Relaxed crystal structures

FeCo2Pd (P4/mmm), relaxed in r2SCAN:
{"group": "P4/mmm", "cell": {"a": 2.813, "c": 12.464}, "sites": [["Co", "1a", 0, 0, 0], ["Fe", "2h", 0.5, 0.5, 0.1156], ["Co", "2g", 0, 0, 0.2252], ["Pd", "2h", 0.5, 0.5, 0.3621], ["Co", "1b", 0, 0, 0.5]]}

FeCo2Cu (P4/nmm), relaxed in r2SCAN:
{"group": "P4/nmm", "origin": 2, "cell": {"a": 2.835, "c": 11.254}, "sites": [["Cu", "2c", 0.25, 0.25, 0.0627], ["Co", "2c", 0.25, 0.25, 0.8084], ["Fe", "2c", 0.25, 0.25, 0.3102], ["Co", "2c", 0.25, 0.25, 0.5612]]}

FeCo2Ni (P-3m1), relaxed in r2SCAN:
{"group": "P-3m1", "cell": {"a": 3.977, "c": 9.756}, "sites": [["Fe", "1a", 0, 0, 0], ["Co", "2d", "1/3", "2/3", 0.0825], ["Fe", "2d", "1/3", "2/3", 0.8304], ["Co", "2c", 0, 0, 0.2479], ["Ni", "2d", "1/3", "2/3", 0.336], ["Co", "2d", "1/3", "2/3", 0.5838], ["Ni", "1b", 0, 0, 0.5]]}
